Relaxed structures: P63/mmc WS2(0001) on F-43m GaAs(111)A

7 cells of WS2(0001) on 4 of GaAs(111)A, with [1-540] along [10-1]; the film is strained by −4.7% and −4.7% in the plane and +3.0% along its normal. The learned potential PET-MAD placed the film on the substrate, for up to three pairs of terminations. DFT then relaxed up to 6 Å on each side of the interface, with the rest of the substrate held and the rest of the film rigid, and the same atoms of each slab alone.

The interface (28 As, 28 Ga, 56 S and 28 W atoms), relaxed in r2SCAN+rVV10:
140
Lattice="7.9899 0 0 3.9949 6.9194 0 0 0 60.48" pbc="T T F"
Ga 7.988 0.003 7.072
As 3.997 2.302 7.937
As 7.989 2.205 8.362
As 5.909 5.815 8.351
As 10.079 5.814 8.357
Ga 3.997 0.145 9.019
Ga 2.13 3.381 9.014
Ga 5.86 3.387 9.018
Ga 4.004 6.919 9.58
As 5.996 3.461 11.547
As 9.984 3.462 11.544
As 7.991 6.913 11.546
As 3.994 6.918 11.882
Ga 1.998 1.153 12.435
Ga 5.992 1.153 12.435
Ga 3.995 4.613 12.435
Ga 7.99 4.613 12.435
As 1.998 1.153 14.882
As 5.992 1.153 14.882
As 3.995 4.613 14.882
As 7.99 4.613 14.882
Ga 3.995 2.307 15.697
Ga 7.99 2.307 15.697
Ga 5.992 5.766 15.697
Ga 9.987 5.766 15.697
As 3.995 2.307 18.144
As 7.99 2.307 18.144
As 5.992 5.766 18.144
As 9.987 5.766 18.144
Ga 0 0 18.959
Ga 3.995 0 18.959
Ga 1.998 3.46 18.959
Ga 5.992 3.46 18.959
As 0 0 21.405
As 3.995 0 21.405
As 1.998 3.46 21.405
As 5.992 3.46 21.405
Ga 1.998 1.153 22.221
Ga 5.992 1.153 22.221
Ga 3.995 4.613 22.221
Ga 7.99 4.613 22.221
As 1.992 1.145 24.655
As 6.006 1.16 24.653
As 3.996 4.625 24.653
As 8 4.62 24.67
Ga 3.995 2.309 25.431
Ga 7.999 2.308 25.509
Ga 5.99 5.764 25.511
Ga 10.001 5.783 25.515
As 3.982 2.304 27.919
As 7.985 2.032 27.982
As 5.748 5.895 27.985
As 10.28 5.942 27.987
Ga 6.138 3.54 28.092
Ga 9.832 3.577 28.094
Ga 8.002 6.734 28.091
S 6.274 0.347 31.275
S 1.143 1.321 31.273
S 3.99 2.315 31.299
S 6.833 3.307 31.273
S 9.699 4.283 31.273
S 4.552 5.279 31.274
S 7.421 6.277 31.274
W 7.985 0.01 32.889
W 2.849 0.999 32.902
W 5.702 1.988 32.902
W 8.554 2.972 32.888
W 3.419 3.964 32.901
W 6.271 4.956 32.889
W 9.131 5.941 32.889
S 6.274 0.336 34.511
S 1.132 1.327 34.511
S 3.99 2.316 34.522
S 6.844 3.309 34.509
S 9.692 4.29 34.509
S 4.562 5.284 34.512
S 7.418 6.266 34.51
S 7.987 0.007 37.655
S 2.851 0.996 37.655
S 5.704 1.984 37.655
S 8.558 2.973 37.655
S 3.421 3.961 37.655
S 6.275 4.949 37.655
S 9.129 5.938 37.655
W 6.274 0.337 39.269
W 1.138 1.325 39.269
W 3.991 2.314 39.269
W 6.845 3.302 39.269
W 9.698 4.291 39.269
W 4.562 5.279 39.269
W 7.415 6.268 39.269
S 7.987 0.008 40.884
S 2.851 0.996 40.884
S 5.704 1.985 40.884
S 8.558 2.973 40.884
S 3.421 3.962 40.884
S 6.275 4.95 40.884
S 9.129 5.939 40.884
S 6.273 0.336 44.054
S 1.137 1.324 44.054
S 3.991 2.313 44.054
S 6.844 3.301 44.054
S 9.698 4.29 44.054
S 4.561 5.278 44.054
S 7.415 6.267 44.054
W 7.986 0.006 45.668
W 2.85 0.995 45.668
W 5.703 1.983 45.668
W 8.557 2.972 45.668
W 3.42 3.96 45.668
W 6.274 4.949 45.668
W 9.127 5.937 45.668
S 6.275 0.335 47.282
S 1.138 1.324 47.282
S 3.992 2.312 47.282
S 6.845 3.301 47.282
S 9.699 4.289 47.282
S 4.562 5.278 47.282
S 7.416 6.266 47.282
S 2.844 0.984 50.36
S 5.698 1.972 50.36
S 8.551 2.961 50.36
S 3.415 3.949 50.36
S 6.269 4.938 50.36
S 9.122 5.926 50.36
S 11.976 6.914 50.36
W 6.267 0.324 51.976
W 1.131 1.313 51.976
W 3.984 2.301 51.976
W 6.838 3.29 51.976
W 9.691 4.278 51.976
W 4.555 5.267 51.976
W 7.409 6.255 51.976
S 2.846 0.984 53.594
S 5.699 1.972 53.594
S 8.553 2.961 53.594
S 3.416 3.949 53.594
S 6.27 4.938 53.594
S 9.123 5.926 53.594
S 11.977 6.915 53.594

The strained slab of P63/mmc WS2(0001) alone (56 S and 28 W atoms), relaxed in r2SCAN+rVV10:
84
Lattice="7.9899 0 0 3.9949 6.9194 0 0 0 35.84" pbc="T T F"
S 6.266 0.357 6.77
S 1.13 1.346 6.769
S 3.984 2.335 6.77
S 6.837 3.323 6.77
S 9.69 4.311 6.77
S 4.554 5.3 6.77
S 7.408 6.288 6.77
W 7.98 0.029 8.386
W 2.843 1.018 8.385
W 5.697 2.006 8.385
W 8.55 2.995 8.386
W 3.414 3.983 8.386
W 6.268 4.972 8.386
W 9.121 5.96 8.385
S 6.266 0.357 10.003
S 1.131 1.346 10.003
S 3.983 2.334 10.003
S 6.837 3.322 10.003
S 9.691 4.311 10.003
S 4.554 5.299 10.003
S 7.408 6.289 10.003
S 7.974 0.021 13.107
S 2.838 1.009 13.107
S 5.691 1.998 13.107
S 8.544 2.986 13.107
S 3.408 3.975 13.107
S 6.262 4.963 13.107
S 9.115 5.952 13.107
W 6.261 0.351 14.721
W 1.124 1.339 14.721
W 3.978 2.328 14.721
W 6.831 3.316 14.721
W 9.685 4.305 14.721
W 4.549 5.293 14.721
W 7.402 6.282 14.721
S 7.974 0.022 16.336
S 2.837 1.01 16.336
S 5.691 1.999 16.336
S 8.545 2.987 16.336
S 3.408 3.976 16.336
S 6.262 4.964 16.336
S 9.115 5.953 16.336
S 6.26 0.349 19.506
S 1.124 1.338 19.506
S 3.977 2.326 19.506
S 6.831 3.315 19.506
S 9.684 4.304 19.506
S 4.548 5.292 19.506
S 7.402 6.28 19.506
W 7.973 0.02 21.119
W 2.837 1.009 21.119
W 5.69 1.997 21.119
W 8.544 2.986 21.119
W 3.407 3.974 21.119
W 6.261 4.963 21.119
W 9.114 5.951 21.119
S 6.262 0.349 22.733
S 1.125 1.338 22.733
S 3.979 2.326 22.733
S 6.832 3.315 22.733
S 9.686 4.303 22.733
S 4.549 5.292 22.733
S 7.403 6.28 22.733
S 7.968 0.009 25.812
S 2.831 0.997 25.812
S 5.685 1.986 25.812
S 8.538 2.974 25.812
S 3.402 3.963 25.812
S 6.255 4.951 25.812
S 9.109 5.94 25.812
W 6.254 0.338 27.428
W 1.118 1.327 27.428
W 3.971 2.315 27.428
W 6.825 3.304 27.428
W 9.678 4.292 27.428
W 4.542 5.28 27.428
W 7.395 6.269 27.428
S 7.969 0.009 29.045
S 2.832 0.998 29.045
S 5.686 1.986 29.045
S 8.539 2.975 29.045
S 3.403 3.963 29.045
S 6.257 4.952 29.045
S 9.11 5.94 29.045

The interface (28 As, 28 Ga, 56 S and 28 W atoms), relaxed in r2SCAN+rVV10:
140
Lattice="7.9899 0 0 3.9949 6.9194 0 0 0 60.48" pbc="T T F"
As 4.051 2.331 6.761
As 7.944 2.33 6.763
As 5.997 5.704 6.758
Ga 5.997 3.459 7.838
Ga 0.418 0.232 7.86
Ga 3.59 0.231 7.857
Ga 2.004 2.982 7.857
As 5.994 3.458 10.292
As 9.989 3.481 10.267
As 8.008 6.909 10.27
As 11.969 6.908 10.27
Ga 1.998 1.155 11.094
Ga 5.993 1.17 11.09
Ga 4.011 4.605 11.091
Ga 7.975 4.605 11.09
As 1.998 1.153 13.548
As 5.992 1.153 13.548
As 3.995 4.613 13.548
As 7.99 4.613 13.548
Ga 3.995 2.307 14.363
Ga 7.99 2.307 14.363
Ga 5.992 5.766 14.363
Ga 9.987 5.766 14.363
As 3.995 2.307 16.81
As 7.99 2.307 16.81
As 5.992 5.766 16.81
As 9.987 5.766 16.81
Ga 0 0 17.625
Ga 3.995 0 17.625
Ga 1.998 3.46 17.625
Ga 5.992 3.46 17.625
As 0 0 20.072
As 3.995 0 20.072
As 1.998 3.46 20.072
As 5.992 3.46 20.072
Ga 1.998 1.153 20.887
Ga 5.992 1.153 20.887
Ga 3.995 4.613 20.887
Ga 7.99 4.613 20.887
As 1.998 1.153 23.334
As 5.992 1.153 23.334
As 3.995 4.613 23.334
As 7.99 4.613 23.334
Ga 7.992 2.304 23.792
Ga 3.993 2.339 24.258
Ga 5.965 5.763 24.255
Ga 10.011 5.761 24.254
As 7.959 2.388 26.074
As 3.977 2.468 26.818
As 5.89 5.822 26.818
As 10.064 5.803 26.817
Ga 3.989 0.075 27.007
Ga 6.271 3.405 27.517
Ga 9.647 3.369 27.522
Ga 7.969 0.472 27.565
As 7.935 2.48 29.237
S 5.577 0.274 31.857
S 8.437 1.249 31.894
S 3.29 2.249 31.858
S 6.145 3.242 31.862
S 8.994 4.226 31.858
S 3.862 5.219 31.86
S 6.713 6.21 31.864
W 2.155 0.934 33.495
W 5.006 1.925 33.477
W 7.858 2.907 33.48
W 2.721 3.899 33.477
W 5.575 4.89 33.482
W 8.427 5.877 33.478
W 11.281 6.862 33.49
S 5.569 0.277 35.097
S 8.427 1.264 35.109
S 3.296 2.258 35.099
S 6.146 3.24 35.097
S 8.998 4.228 35.095
S 3.861 5.213 35.099
S 6.719 6.202 35.101
S 3.832 0.629 38.388
S 6.685 1.618 38.388
S 1.549 2.607 38.388
S 4.403 3.595 38.388
S 7.256 4.583 38.388
S 10.11 5.572 38.388
S 4.973 6.561 38.388
W 2.119 0.959 40.002
W 4.972 1.948 40.002
W 7.826 2.936 40.002
W 2.689 3.925 40.002
W 5.543 4.913 40.002
W 8.396 5.902 40.002
W 11.25 6.89 40.002
S 3.832 0.63 41.617
S 6.685 1.619 41.617
S 1.549 2.607 41.617
S 4.403 3.596 41.617
S 7.256 4.584 41.617
S 10.11 5.573 41.617
S 4.973 6.561 41.617
S 2.118 0.958 44.787
S 4.972 1.947 44.787
S 7.825 2.935 44.787
S 2.689 3.924 44.787
S 5.542 4.912 44.787
S 8.396 5.901 44.787
S 11.249 6.889 44.787
W 3.831 0.629 46.401
W 6.684 1.617 46.401
W 1.548 2.606 46.401
W 4.402 3.594 46.401
W 7.255 4.583 46.401
W 10.109 5.571 46.401
W 4.972 6.56 46.401
S 2.119 0.958 48.014
S 4.973 1.946 48.014
S 7.827 2.935 48.014
S 2.69 3.923 48.014
S 5.544 4.912 48.014
S 8.397 5.9 48.014
S 11.251 6.889 48.014
S 3.826 0.618 51.093
S 6.679 1.606 51.093
S 1.543 2.595 51.093
S 4.396 3.583 51.093
S 7.25 4.572 51.093
S 10.103 5.56 51.093
S 4.967 6.549 51.093
W 2.112 0.947 52.709
W 4.966 1.935 52.709
W 7.819 2.924 52.709
W 2.683 3.912 52.709
W 5.536 4.901 52.709
W 8.39 5.889 52.709
W 11.243 6.878 52.709
S 3.827 0.618 54.326
S 6.68 1.606 54.326
S 1.544 2.595 54.326
S 4.397 3.583 54.326
S 7.251 4.572 54.326
S 10.104 5.56 54.326
S 4.968 6.549 54.326
